Relaxed surfaces of Li3Ca3In8 (Immm)

Miller indices refer to the conventional cell with roughly a = 4.8 Å, b = 10.4 Å, c = 14.0 Å. A slab's termination, or an adsorbate's site, needn't be the most stable one. Unless it was free, the lattice is the bulk crystal's, which may come from another functional.

A (123) slab (12 Ca, 32 In and 12 Li atoms), relaxed in r2SCAN+rVV10:
56
Lattice="8.9579 0 0 -3.8972 13.6537 0 0 0 25.0731" pbc="T T F"
In 3.598 6.156 7.625
In 3.741 9.001 7.627
Li 5.384 11.314 7.578
Ca 2.722 2.915 8.186
In -1.099 10.31 8.161
Li -0.129 0.655 8.327
In 6.182 1.516 8.32
Ca 6.831 7.272 8.373
Li -0.826 3.626 8.543
In -1.465 13.171 8.491
Ca 2.083 11.79 8.724
In 0.94 5.751 8.826
In 1.084 8.634 8.941
In 5.418 4.256 9.028
In 5.244 9.594 10.091
In 4.387 0.469 10.421
In 4.997 12.449 10.523
Li 1.659 1.147 10.851
Ca 3.839 6.595 10.931
In 7.394 5.159 10.956
Li 1.052 4.107 11.171
In 3.685 3.173 11.298
Ca -0.805 11.066 11.346
Li 0.495 7.199 11.381
In 2.293 9.475 11.55
Ca 7.336 1.805 11.576
In 6.718 7.832 11.881
In 2.313 12.378 11.949
In -2.846 13.21 13.124
In 5.604 4.102 13.192
In 1.072 2.458 13.523
Ca 4.987 10.129 13.497
Ca 4.17 0.868 13.727
Li 2.87 4.735 13.692
In -0.321 8.761 13.775
Li 2.313 7.827 13.902
Ca -0.475 5.339 14.143
In 4.928 6.775 14.117
Li 1.706 10.787 14.222
In 3.428 13.138 14.55
In -1.022 11.465 14.652
In 7.078 2.34 14.982
In -2.053 7.678 16.045
In 2.28 3.3 16.132
In 2.425 6.183 16.247
Ca 1.281 0.144 16.349
Li 4.191 8.308 16.53
In 0.932 12.417 16.583
Ca 5.492 4.662 16.701
Li 3.494 11.279 16.746
In -2.817 10.418 16.753
In 4.463 1.624 16.913
Ca 0.643 9.019 16.887
In -0.376 2.932 17.446
In -0.234 5.778 17.448
Li 6.938 0.62 17.495

A (011) slab (12 Ca, 32 In and 12 Li atoms), relaxed in r2SCAN+rVV10:
56
Lattice="4.6867 0 0 0 17.2919 0 0 0 31.8101" pbc="T T F"
Li 0 16.825 7.392
In 0 14.127 8.227
In 2.343 5.614 8.636
In 0 4.09 8.758
Li 0 7.096 9.005
Li 2.343 15.751 9.046
Ca 2.343 1.986 9.387
Ca 0 10.669 9.414
In 2.343 13.009 9.369
In 2.343 8.359 10.12
In 0 17.115 10.219
In 0 2.791 11.487
In 2.343 11.216 11.616
In 0 7.898 11.799
Ca 0 13.867 11.771
In 2.343 16.482 11.802
Ca 2.343 5.216 11.893
In 2.343 2.006 13.032
In 0 10.629 13.171
In 0 6.123 14.127
In 2.343 14.739 14.118
Ca 0 17.118 14.098
Ca 2.343 8.464 14.153
Li 0 3.292 14.302
Li 2.343 11.907 14.38
In 2.343 4.832 15.265
In 0 13.485 15.27
Li 2.343 2.054 15.842
Li 0 10.728 15.968
In 0 7.949 16.545
In 2.343 16.588 16.54
Li 0 0.874 17.43
Li 2.343 9.489 17.508
Ca 0 4.317 17.657
In 2.343 6.659 17.683
Ca 2.343 12.956 17.712
In 0 15.334 17.692
In 2.343 2.152 18.639
In 0 10.776 18.778
Ca 0 7.565 19.918
In 2.343 4.884 20.011
In 0 13.591 20.008
Ca 2.343 16.206 20.039
In 0 1.566 20.194
In 2.343 9.99 20.323
In 2.343 12.959 21.591
In 0 4.423 21.69
Ca 2.343 2.113 22.396
Ca 0 10.796 22.423
In 0 17.065 22.441
Li 2.343 5.685 22.806
Li 0 14.322 22.764
In 2.343 8.691 23.052
In 0 7.167 23.175
In 2.343 15.946 23.583
Li 2.343 13.248 24.418

A (130) slab (24 Ca, 64 In and 24 Li atoms), relaxed in r2SCAN+rVV10:
112
Lattice="11.1433 0 0 5.4818 21.5556 0 0 0 26.3497" pbc="T T F"
Li 11.127 0.011 7.624
Li 11.003 8.716 7.599
Li 8.166 19.478 7.74
In 3.574 3.125 8.478
In 14.509 17.296 8.493
In 6.383 6.616 8.608
In 11.865 13.704 8.638
In 6.18 1.812 8.692
In 8.195 4.306 8.7
In 3.428 12.573 8.717
In 5.282 15.098 8.707
In 13.134 9.898 8.947
In 10.399 6.373 8.973
Ca 2.758 6.485 9.022
In 7.569 17.071 8.966
In 10.325 20.668 8.99
Ca 11.516 3.329 9.124
Ca 5.23 9.647 9.109
Ca 8.633 14.042 9.123
Ca 11.044 17.257 9.054
Ca 13.512 20.344 9.137
In 2.261 0.471 9.246
In 8.526 8.636 9.245
In 10.45 11.12 9.25
In 5.61 19.244 9.247
Li 5.702 4.238 10.098
Li 13.962 14.981 10.138
Li 8.367 2.124 10.315
Li 5.455 13.005 10.477
Li 10.725 0.322 10.555
Li 7.881 11.113 10.657
In 3.109 3.979 11.349
In 5.231 6.768 11.377
In 11.402 14.784 11.403
In 13.562 17.547 11.368
In 11.743 5.507 11.478
In 3.138 8.818 11.467
In 8.897 16.277 11.499
In 11.459 19.583 11.512
Ca 8.064 19.563 11.712
Ca 4.993 1.168 11.815
Ca 8.474 5.639 11.819
Ca 10.911 8.779 11.76
Ca 13.326 11.937 11.83
Ca 5.616 16.427 11.822
In 1.716 1.355 11.986
In 7.422 8.736 11.968
In 10.063 12.155 11.979
In 15.761 19.55 11.99
In 8.239 0.048 12.134
In 10.359 2.808 12.129
In 5.389 10.809 12.154
In 7.541 13.595 12.157
Li 2.795 6.445 12.97
Li 11.101 17.218 13.026
Li 5.217 4.558 13.171
Li 13.555 15.341 13.178
Li 7.672 2.682 13.324
Li 4.834 13.454 13.379
In 11.232 6.305 14.193
In 13.383 9.09 14.196
In 8.413 17.091 14.221
In 10.533 19.851 14.216
In 3.011 0.349 14.359
In 8.71 7.745 14.371
In 11.35 11.163 14.381
In 5.914 18.545 14.363
Ca 2.013 3.472 14.528
Ca 5.446 7.963 14.519
Ca 10.299 14.261 14.53
Ca 13.78 18.732 14.535
Ca 10.709 0.336 14.638
Ca 7.862 11.121 14.589
In 7.314 0.317 14.838
In 9.875 3.622 14.85
In 7.37 5.116 14.947
In 4.491 11.081 14.883
In 7.029 14.392 14.872
In 5.211 2.353 14.981
In 13.541 13.132 14.973
In 4.52 15.921 15.001
Li 10.891 8.787 15.692
Li 8.047 19.578 15.794
Li 2.174 6.894 15.873
Li 10.405 17.775 16.035
Li 4.811 4.919 16.212
Li 13.071 15.661 16.252
In 2.02 0.655 17.103
In 8.322 8.78 17.1
In 10.246 11.263 17.105
In 5.368 19.429 17.104
Ca 10.139 5.858 17.226
Ca 13.543 10.252 17.241
Ca 7.257 16.57 17.226
Ca 10.743 21.112 17.212
Ca 7.729 2.643 17.296
Ca 4.871 13.414 17.328
In 11.203 2.829 17.384
In 5.639 10.001 17.403
In 8.373 13.526 17.376
In 13.929 20.787 17.359
In 2.347 4.802 17.642
In 4.201 7.326 17.633
In 10.578 15.594 17.65
In 6.907 6.196 17.712
In 12.39 13.283 17.742
In 12.592 18.088 17.658
In 4.264 2.604 17.856
In 15.198 16.775 17.872
Li 10.607 0.421 18.61
Li 7.646 19.888 18.726
Li 7.769 11.184 18.751

A (132) slab (24 Ca, 64 In and 24 Li atoms), relaxed in r2SCAN+rVV10 with the first 46 atoms held:
112
Lattice="14.5614 0 0 1.3157 17.8674 0 0 0 25.4799" pbc="T T F"
In 2.136 1.061 11.136
In 2.794 9.994 11.136
Ca 4.345 3.662 11.204
In 14.698 8.866 11.179
Ca 5.003 12.596 11.204
In 15.356 17.8 11.179
Li 10.152 3.506 11.285
Li 10.81 12.44 11.285
Li 7.542 1.903 11.432
Li 8.2 10.837 11.432
Li 4.932 0.3 11.58
Li 5.59 9.234 11.58
Ca 10.74 0.144 11.661
In 12.949 2.746 11.729
In 1.044 3.874 11.686
Ca 11.397 9.078 11.661
In 13.606 11.68 11.729
In 1.702 12.808 11.686
In 5.873 6.471 12.178
In 6.53 15.404 12.178
In 8.193 8.172 12.413
In 8.851 17.106 12.413
Ca 2.476 6.846 12.74
Ca 3.134 15.78 12.74
In 11.32 5.52 13.067
In 11.978 14.454 13.067
In 13.641 7.221 13.302
In 14.299 16.155 13.302
In 3.25 0.884 13.794
In 5.907 2.012 13.751
Ca 8.116 4.614 13.818
In 3.908 9.818 13.794
In 6.565 10.946 13.751
Ca 8.774 13.548 13.818
Li 13.923 4.458 13.9
Li 14.581 13.392 13.9
Li 11.313 2.855 14.047
Li 11.971 11.789 14.047
Li 8.703 1.252 14.195
Li 9.361 10.186 14.195
Ca 14.511 1.096 14.276
In 2.158 3.698 14.344
In 4.816 4.826 14.301
Ca 15.169 10.03 14.276
In 2.816 12.631 14.344
In 5.473 13.759 14.301
Ca 9.422 4.809 7.807
In 6.119 5.42 7.873
In 4.227 12.106 7.946
In 3.787 3.73 8.024
In 10.833 7.73 8.327
In 6.224 14.199 8.319
In 12.999 0.022 8.404
Li 6.438 2.63 8.431
Li 7.164 11.525 8.45
In 11.642 16.955 8.506
In 13.3 9.131 8.617
Li 3.8 0.985 8.747
Ca 0.524 2.601 8.738
Li 4.408 9.52 8.656
Ca 1.065 11.541 8.763
Li 1.63 8.139 8.893
Li 2.368 17.021 8.885
In 9.021 1.703 8.989
In 11.754 2.66 9.016
In 12.402 12.02 8.964
In 9.914 10.555 9.112
Ca 7.66 7.968 9.153
Ca 8.279 16.802 9.159
In 2.783 14.322 9.341
In 1.866 5.475 9.411
In 4.327 6.959 9.748
In 4.919 16.301 9.907
Ca 13.19 5.876 10.065
Ca 13.979 14.845 10.092
In 8.228 13.499 10.443
In 7.486 4.569 10.472
In 10.609 15.164 10.607
In 9.868 6.276 10.75
In 10.303 16.349 14.73
In 9.562 7.461 14.873
In 11.369 0.189 15.008
In 11.943 9.127 15.037
Ca 6.192 7.781 15.388
Ca 6.982 16.749 15.415
In 0.691 6.325 15.573
In 1.282 15.666 15.732
In 2.827 8.304 16.139
In 3.744 17.15 16.069
Ca 11.892 5.824 16.321
Ca 12.511 14.658 16.327
In 10.257 12.071 16.368
In 7.102 2.098 16.464
In 9.834 3.056 16.491
In 7.77 10.605 16.516
Li 3.242 5.604 16.595
Li 3.979 14.487 16.587
Ca 3.77 2.157 16.742
Li 0.495 3.773 16.733
Ca 4.545 11.085 16.717
Li 1.201 13.106 16.824
In 6.872 13.495 16.863
Li 12.418 2.128 17.049
In 8.529 5.67 16.974
Li 13.007 11.101 17.029
In 5.856 4.736 17.076
In 13.947 8.426 17.16
In 9.338 14.895 17.153
In 0.507 1.029 17.456
In 1.383 10.52 17.533
In 14.052 17.206 17.607
Ca 10.749 17.817 17.673

A (114) slab (12 Ca, 32 In and 12 Li atoms), relaxed in r2SCAN+rVV10 with the first 23 atoms held:
56
Lattice="11.1433 0 0 -2.1473 11.4501 0 0 0 25.0262" pbc="T T F"
Ca 5.678 5.861 10.384
In 7.969 2.667 10.804
Ca 0.279 2.93 10.851
In 3.732 3.192 10.898
Ca 6.023 -0.001 11.318
Li 0.152 6.99 11.345
In 8.879 5.331 11.443
In 2.82 8.203 11.38
In 9.35 0.238 11.526
Li 0.683 9.891 12.184
In 5.307 8.094 12.842
In 5.778 3.001 12.925
In 0.694 0.129 12.988
Li 3.363 1.342 13.023
Ca 8.634 8.333 13.05
In -0.217 5.14 13.47
Ca 3.235 5.403 13.517
In 6.688 5.665 13.564
Ca 8.98 2.472 13.984
Li 3.108 9.463 14.011
In 5.777 10.676 14.046
In 0.693 7.804 14.109
In 1.164 2.711 14.192
Li 6.205 8.034 7.338
In -0.414 2.765 7.634
In 8.643 9.511 7.619
In 1.34 0.472 7.797
Ca 2.899 3.462 7.774
In 3.405 6.69 7.813
In 4.665 0.404 8.081
Ca 8.366 0.515 8.22
In 0.148 5.612 8.365
Li 8.535 4.31 8.472
Ca 0.819 9.001 8.577
In 5.922 2.911 8.777
In 4.025 9.347 8.782
Li 8.987 7.328 9.396
In 6.687 9.116 10.147
Li -1.77 10.439 10.269
In 2.729 0.552 10.411
In 2.273 5.565 10.356
Li 5.704 1.024 14.956
In 8.724 5.504 15.611
In 8.398 10.577 15.551
Li 6.237 3.934 15.808
Ca 0.493 10.821 15.783
In 3.486 2.715 15.889
Ca 6.268 7.873 16.134
In -1.311 8.057 16.308
In 2.544 7.805 16.375
Ca 0.752 4.998 16.545
In -0.096 1.751 16.742
In 4.143 5.461 16.732
In 3.894 10.335 16.682
Li 8.386 0.323 16.924
Li 8.924 3.457 17.547

A (012) slab (12 Ca, 32 In and 12 Li atoms), relaxed in r2SCAN+rVV10 with the first 24 atoms held:
56
Lattice="4.6867 0 0 0 25.3034 0 0 0 25.7534" pbc="T T F"
Ca 0 0.675 10.94
In 2.343 11.731 11.122
In 0 4.494 11.18
In 2.343 23.515 11.249
Li 0 7.322 11.442
Ca 2.343 19.973 11.442
In 2.343 16.431 11.636
In 0 10.149 11.705
In 2.343 2.912 11.763
Ca 0 13.968 11.945
In 0 22.321 12.438
Li 2.343 5.654 12.506
Li 0 17.145 13.247
In 2.343 0.479 13.315
Ca 2.343 8.831 13.809
In 2.343 12.65 14.049
In 0 19.888 13.991
In 0 6.368 14.117
Ca 0 2.826 14.311
Li 2.343 15.478 14.311
In 0 24.587 14.505
In 0 11.068 14.631
In 2.343 18.305 14.573
Ca 2.343 22.124 14.813
Li 0 0.947 7.436
In 2.343 9.891 7.939
Ca 2.343 17.696 8.153
In 0 3.675 8.321
In 0 15.383 8.338
In 2.343 21.547 8.299
Li 2.343 24.405 8.544
Ca 0 11.981 8.623
In 2.343 1.99 8.791
In 0 8.439 8.86
In 0 20.021 8.895
Ca 2.343 5.871 9.027
In 2.343 14.231 9.541
Li 0 22.748 9.536
In 0 17.633 10.453
Li 2.343 8.864 10.556
Li 0 13.935 15.197
In 2.343 5.166 15.3
Li 2.343 0.051 16.217
In 0 8.568 16.212
Ca 0 16.928 16.726
In 2.343 2.779 16.858
In 2.343 14.361 16.894
In 0 20.81 16.963
Ca 2.343 10.818 17.13
Li 0 23.698 17.21
In 2.343 7.416 17.415
In 2.343 19.124 17.432
In 0 1.252 17.454
Ca 0 5.104 17.6
In 0 12.908 17.814
Li 2.343 21.853 18.318

A (013) slab (18 Ca, 48 In and 18 Li atoms), relaxed in r2SCAN+rVV10:
84
Lattice="4.6867 0 0 0 34.7709 0 0 0 27.5449" pbc="T T F"
Ca 2.343 2.929 7.761
In 2.343 6.369 7.884
In 0 23.807 7.905
Ca 0 8.647 8.285
Ca 2.343 26.048 8.305
Li 2.343 17.019 8.68
Li 0 34.448 8.681
In 0 4.992 8.817
In 2.343 22.424 8.782
In 0 12.333 9.104
In 2.343 29.719 9.145
In 2.343 10.792 9.608
Li 0 15.15 9.631
Li 2.343 32.533 9.594
In 0 28.184 9.767
In 0 2.265 9.897
In 2.343 19.66 9.858
In 0 17.944 10.064
In 2.343 0.509 10.158
Li 0 30.93 10.221
Li 2.343 13.485 10.267
In 2.343 8.077 10.462
In 0 25.434 10.478
Ca 0 21.643 10.991
Ca 2.343 4.313 11.198
In 0 6.699 11.37
In 2.343 24.078 11.414
Ca 0 10.103 11.927
Ca 2.343 27.429 12.002
In 0 13.774 12.146
Ca 2.343 16.272 12.12
In 2.343 31.133 12.144
Ca 0 33.648 12.151
In 0 2.637 12.926
In 2.343 20.051 12.877
In 0 29.588 12.912
In 2.343 12.266 12.957
In 0 18.356 13.039
In 2.343 0.941 13.149
Li 2.343 7.156 13.117
Li 0 24.515 13.155
Li 0 5.328 13.772
Li 2.343 22.713 13.772
Li 2.343 3.5 14.428
In 2.343 9.715 14.396
Li 0 20.912 14.39
In 0 27.07 14.506
In 0 8.019 14.619
In 0 15.839 14.632
In 2.343 33.161 14.587
In 2.343 25.376 14.668
Ca 0 11.779 15.394
In 2.343 14.294 15.4
Ca 2.343 29.155 15.424
In 0 31.652 15.399
Ca 2.343 17.998 15.543
Ca 0 0.553 15.618
In 2.343 21.349 16.131
In 0 3.957 16.174
Ca 2.343 6.343 16.347
Ca 0 23.784 16.554
In 2.343 2.579 17.083
In 0 19.993 17.067
Li 0 14.497 17.324
Li 2.343 31.941 17.278
In 2.343 10.147 17.387
In 0 27.483 17.481
In 0 8.391 17.648
In 2.343 25.767 17.686
In 0 17.243 17.778
Li 0 30.277 17.914
In 2.343 34.635 17.936
Li 2.343 12.894 17.951
In 2.343 15.708 18.4
In 0 33.094 18.441
In 0 5.664 18.728
In 2.343 23.003 18.763
Li 0 10.979 18.864
Li 2.343 28.408 18.864
Ca 2.343 19.379 19.24
Ca 0 2.009 19.26
In 0 21.62 19.64
In 2.343 4.287 19.661
Ca 2.343 7.727 19.784

A (132) slab (12 Ca, 32 In and 12 Li atoms), relaxed in r2SCAN+rVV10 with the first 24 atoms held:
56
Lattice="8.9579 0 0 -1.0693 14.5221 0 0 0 25.1525" pbc="T T F"
In 1.98 9.383 10.687
In 7.743 2.052 11.136
Ca 4.986 4.064 11.204
In -0.964 14.007 11.179
Li 4.715 9.867 11.285
Li 6.506 7.382 11.432
Li 8.296 4.897 11.58
In 5.018 0.757 11.686
Ca 8.025 10.7 11.661
In 5.268 12.712 11.729
In 2.074 5.382 12.178
In 0.206 7.571 12.413
Ca 1.949 1.967 12.74
In 2.622 10.884 13.067
In 0.754 13.074 13.302
In 7.837 3.176 13.794
In 6.517 5.743 13.751
Ca 3.76 7.755 13.818
Li 3.489 13.558 13.9
Li 5.28 11.073 14.047
Li 7.07 8.588 14.195
In 5.112 1.881 14.344
In 3.792 4.448 14.301
Ca 6.799 14.391 14.276
Ca 3.447 8.992 7.791
In 5.183 3.465 7.996
In 3.188 5.573 8.054
In 0.401 10.21 8.307
Li 5.899 6.296 8.489
In 7.863 12.647 8.586
Ca 6.303 0.292 8.75
Li 7.872 3.69 8.716
Li 0.74 1.037 8.905
In 5.09 11.571 8.946
In 6.623 9.086 9.045
Ca 0.441 7.033 9.155
In 3.378 1.56 9.404
In 1.525 3.764 9.807
Ca 2.092 12.759 10.035
In 3.866 7.152 10.523
In 0.841 9.047 14.817
In 7.911 11.235 15.122
Ca 0.694 5.659 15.361
In 2.522 0.254 15.539
In 0.479 2.3 16.124
Ca 2.27 11.447 16.331
In 6.249 6.959 16.445
In 5.211 9.626 16.383
Li 3.13 2.829 16.598
Ca 6.464 3.679 16.739
Li 4.906 0.25 16.861
In 2.667 8.143 16.971
In 3.697 5.511 17.069
Li 5.888 12.292 17.115
In -0.423 13.275 17.212
In 7.457 0.647 17.55

A (013) slab (9 Ca, 24 In and 9 Li atoms), relaxed in r2SCAN+rVV10 with the first 16 atoms held:
42
Lattice="4.6867 0 0 2.3433 17.3854 0 0 0 27.1517" pbc="T T F"
In 4.687 6.71 11.292
Ca 4.687 10.235 11.685
In 4.687 13.761 12.078
Ca 2.343 16.241 12.18
In 4.687 2.583 13.047
Li 2.343 7.148 12.998
In 2.343 12.386 13.055
In 2.343 0.926 13.361
Li 4.687 5.328 13.772
In 2.343 9.73 14.184
Li 2.343 3.508 14.547
In 4.687 8.073 14.498
In 4.687 15.655 14.49
Ca 4.687 11.8 15.365
In 2.343 14.281 15.467
Ca 4.687 0.421 15.86
Ca 2.344 2.846 7.827
In 2.344 6.251 7.847
Ca 4.687 8.548 8.105
In 4.688 4.921 8.834
Li 2.343 17.039 8.75
In 4.687 12.338 8.902
In 2.344 10.731 9.197
Li 4.688 15.117 9.577
In 4.686 2.206 9.943
In 2.343 0.491 10.304
Li 2.343 13.359 10.256
In 2.343 8.11 10.352
Ca 2.343 4.256 11.233
In 4.687 3.966 16.286
Ca 2.343 6.485 16.398
In 2.343 2.437 17.108
In 2.343 10.146 17.244
Li 4.686 14.714 17.277
In 4.687 8.478 17.509
Li 2.345 12.92 17.931
In 4.686 17.307 18.479
In 2.343 15.695 18.609
In 4.684 5.838 18.698
Li 4.687 11.03 18.751
Ca 4.686 2.102 19.438
In 2.341 4.434 19.443

A (001) slab (6 Ca, 16 In and 6 Li atoms), relaxed in r2SCAN+rVV10:
28
Lattice="4.6867 0 0 0 10.6654 0 0 0 27.4392" pbc="T T F"
Ca 2.343 0 7.804
In 2.343 3.918 8.361
In 2.343 6.747 8.361
In 0 2.271 8.648
In 0 8.394 8.648
Li 0 0 10.3
Ca 0 5.333 10.348
Li 2.343 2.006 10.387
Li 2.343 8.659 10.387
In 0 2.271 11.965
In 0 8.394 11.965
In 2.343 3.894 12.498
In 2.343 6.771 12.498
Ca 2.343 0 13.102
Ca 0 5.333 14.337
In 0 1.439 14.941
In 0 9.227 14.941
In 2.343 3.061 15.475
In 2.343 7.604 15.475
Ca 2.343 0 17.091
Li 0 3.326 17.052
Li 2.343 5.333 17.139
Li 0 7.339 17.052
In 2.343 3.061 18.792
In 2.343 7.604 18.792
In 0 1.414 19.078
In 0 9.251 19.078
Ca 0 5.333 19.635
